Relaxed point defects in FeCo6 (C2/m)

Each is one defect in a periodic cell, named by the atoms that it adds and removes. Nearby atoms may have rearranged, and its site needn't be the most stable one. Unless it was free, the lattice is the bulk crystal's, which may come from another functional.

Nb in place of one Fe atom (Co66Fe10Nb, net moment 153.2 μB), relaxed in r2SCAN:
77
Lattice="7.947 -3.9687 4.6613 -8.9106 0 4.6135 -4.2144 -9.9217 -0.0119" pbc="T T T"
Nb 0 0 0
Co -1.884 -5.95 0.663
Co -1.898 -1.999 0.666
Co -3.745 -3.961 1.322
Co -3.729 -7.868 1.361
Co 0.481 -2.05 1.371
Co -5.677 -9.92 2.019
Co -1.401 -7.93 1.973
Co -5.626 -5.945 1.957
Co -1.415 -3.973 1.971
Co 2.809 -1.99 1.978
Co -7.501 -7.939 2.65
Co -3.28 -9.918 2.674
Co 0.933 -7.938 2.675
Co -3.274 -5.919 2.68
Co 0.925 -4.003 2.686
Co -3.285 -1.979 2.666
Co -9.371 -9.92 3.282
Co -0.949 -9.924 3.308
Co -5.169 -7.924 3.304
Co 3.265 -7.931 3.32
Co -0.949 -5.954 3.314
Co -5.167 -3.963 3.298
Co 3.236 -3.972 3.305
Co -0.956 -1.994 3.318
Co -7.03 -5.954 3.95
Co -7.014 -1.998 3.947
Co -2.814 -11.913 3.956
Co -7.042 -9.918 3.983
Co 1.406 -9.918 3.977
Co -2.81 -7.932 3.964
Co 1.405 -5.966 3.978
Co -2.811 -3.957 3.975
Co 5.542 -3.971 3.962
Fe -0.485 -11.906 4.635
Fe -4.696 -9.919 4.621
Fe 3.734 -9.905 4.648
Fe -8.909 -7.936 4.615
Fe -0.48 -7.944 4.637
Fe 3.731 -5.954 4.648
Fe -4.698 -5.946 4.626
Fe -8.912 -3.986 4.614
Fe -0.482 -3.972 4.642
Fe -4.693 -1.984 4.628
Co 1.836 -11.892 5.316
Co -10.72 -9.92 5.301
Co -2.367 -9.933 5.288
Co -6.583 -7.924 5.285
Co 1.852 -7.936 5.313
Co -2.368 -5.959 5.299
Co -6.584 -3.972 5.286
Co 1.864 -3.972 5.279
Co -2.364 -1.977 5.307
Co -4.222 -11.897 5.945
Co -4.229 -7.936 5.949
Co -8.443 -5.959 5.943
Co -8.414 -9.919 5.958
Co -0.011 -9.928 5.965
Co -0.009 -5.966 5.959
Co -4.229 -3.967 5.955
Co 4.193 -3.97 5.981
Co -1.893 -11.911 6.597
Co -6.103 -9.888 6.577
Co -1.904 -7.971 6.582
Co -6.111 -5.952 6.587
Co 2.323 -5.952 6.613
Co -1.898 -3.972 6.589
Co 0.499 -3.97 7.244
Co -7.987 -11.9 7.285
Co -3.763 -9.918 7.292
Co 0.448 -7.945 7.306
Co -3.776 -5.961 7.29
Co -5.659 -11.84 7.892
Co -1.433 -9.929 7.941
Co -1.449 -6.023 7.902
Co -3.28 -11.891 8.597
Co -3.294 -7.94 8.599

Nb in place of one Co atom (Co65Fe11Nb, net moment 154 μB), relaxed in r2SCAN:
77
Lattice="7.947 -3.9687 4.6613 -8.9106 0 4.6135 -4.2144 -9.9217 -0.0119" pbc="T T T"
Co -1.88 -5.946 0.655
Co -1.89 -1.989 0.656
Co -3.752 -7.874 1.282
Co -3.737 -3.958 1.32
Co 0.458 -2.047 1.291
Co -5.683 -9.92 1.938
Co -1.386 -7.91 1.96
Co -5.618 -5.949 1.956
Co -1.408 -3.968 1.964
Co 2.827 -2.008 1.971
Co -7.498 -7.94 2.643
Nb -3.262 -9.92 2.652
Co 0.936 -7.938 2.675
Co -3.278 -5.933 2.659
Co 0.93 -3.986 2.672
Co -3.283 -1.979 2.657
Co -9.36 -9.924 3.251
Co -0.869 -9.918 3.331
Co -5.18 -7.925 3.311
Co 3.263 -7.922 3.32
Co -0.949 -5.945 3.313
Co -5.161 -3.969 3.299
Co 3.261 -3.974 3.321
Co -0.967 -1.994 3.321
Co -7.023 -5.957 3.949
Co -7.021 -1.998 3.945
Co -2.798 -11.971 4.007
Co -7.03 -9.921 3.954
Co 1.438 -9.918 3.998
Co -2.794 -7.865 4.01
Co 1.402 -5.958 3.977
Co -2.81 -3.961 3.967
Co 5.614 -3.963 3.991
Fe -0.475 -11.907 4.637
Fe 3.739 -9.884 4.638
Fe -8.908 -7.94 4.606
Fe -0.47 -7.93 4.644
Fe 3.733 -5.954 4.647
Fe -4.691 -5.945 4.63
Fe -8.919 -4.002 4.591
Fe -0.481 -3.967 4.645
Fe -4.693 -1.982 4.622
Fe -4.74 -9.919 4.699
Co -10.755 -9.921 5.209
Co 1.847 -11.899 5.312
Co -2.36 -9.916 5.327
Co -6.582 -7.934 5.292
Co 1.855 -7.936 5.314
Co -2.35 -5.912 5.325
Co -6.583 -3.976 5.283
Co 1.85 -4.007 5.328
Co -2.367 -1.98 5.306
Co -8.431 -9.919 5.938
Co -8.439 -5.959 5.94
Co -4.226 -11.913 5.967
Co -0.004 -9.924 5.97
Co -4.224 -7.922 5.966
Co -0.004 -5.953 5.974
Co -4.225 -3.961 5.959
Co 4.176 -3.97 5.961
Co -1.894 -11.914 6.595
Co -6.121 -9.916 6.619
Co -1.889 -7.929 6.603
Co -6.111 -5.95 6.589
Co 2.326 -5.964 6.618
Co -1.892 -3.955 6.612
Co -7.974 -11.901 7.288
Co -3.764 -9.918 7.297
Co 0.454 -7.942 7.306
Co -3.767 -5.943 7.3
Co 0.453 -3.97 7.316
Co -5.645 -11.896 7.943
Co -1.432 -9.931 7.935
Co -1.434 -5.955 7.946
Co -3.287 -11.895 8.593
Co -3.295 -7.932 8.597
Fe -0.971 -3.969 9.253
